Relaxed surfaces of YTa3C4 (Cmmm)

Miller indices refer to the conventional cell with roughly a = 6.6 Å, b = 9.2 Å, c = 3.2 Å. A slab's termination, or an adsorbate's site, needn't be the most stable one. Unless it was free, the lattice is the bulk crystal's, which may come from another functional.

A (201) slab (20 C, 15 Ta and 5 Y atoms), relaxed in r2SCAN:
40
Lattice="6.4767 0 0 0.0127 6.4767 0 0 0 24.6511" pbc="T T F"
Y 1.603 1.6 7.512
C 6.391 6.378 7.651
C 3.298 3.291 7.768
C 6.397 3.276 7.816
C 3.288 6.391 7.816
Ta 4.856 4.847 7.918
Ta 4.842 1.633 7.952
Ta 1.642 4.839 7.952
C 4.803 4.794 9.927
C 1.682 1.678 10.035
C 4.811 1.678 10.016
C 1.687 4.808 10.016
Y 0.01 0.01 10.085
Ta 3.184 0.078 10.101
Ta 0.084 3.183 10.101
Ta 3.223 3.217 10.078
C 3.208 3.201 12.216
C 3.206 0.072 12.326
Ta 1.642 1.639 12.326
Ta 4.881 1.639 12.326
C 0.078 3.206 12.326
Ta 1.649 4.877 12.326
Y 4.887 4.877 12.326
C 0.077 0.077 12.435
Ta 0.062 0.062 14.573
Ta 3.2 0.095 14.55
C 1.603 1.6 14.616
C 4.95 1.6 14.635
Ta 0.101 3.2 14.55
Y 3.275 3.269 14.566
C 1.61 4.947 14.635
C 4.971 4.961 14.724
Ta 4.919 1.646 16.699
Ta 1.655 4.916 16.699
Ta 4.918 4.908 16.733
C 3.364 0.002 16.835
C 0.009 3.364 16.835
C 6.476 6.464 16.883
C 3.383 3.377 17
Y 1.682 1.679 17.139

A (010) slab (12 C, 9 Ta and 3 Y atoms), relaxed in r2SCAN with the first 8 atoms held:
24
Lattice="3.2215 0 0 0 6.5229 0 0 0 26.8158" pbc="T T F"
C 0 3.261 12.225
Ta 1.611 1.631 12.303
Ta 1.611 4.892 12.303
C 0 0 12.381
Ta 0 0 14.591
C 1.611 1.5 14.591
Y 0 3.261 14.591
C 1.611 5.023 14.591
C 0 0 7.645
C 0 3.261 7.727
Ta 1.611 1.649 7.884
Ta 1.611 4.874 7.884
C 1.611 1.748 9.957
C 1.611 4.774 9.957
Y 0 0 10.069
Ta 0 3.261 10.055
Ta 1.611 1.538 16.848
Ta 1.611 4.985 16.848
C 0 0 16.872
C 0 3.261 16.939
Ta 0 3.261 18.94
C 1.611 1.785 19.078
C 1.611 4.738 19.078
Y 0 0 19.308
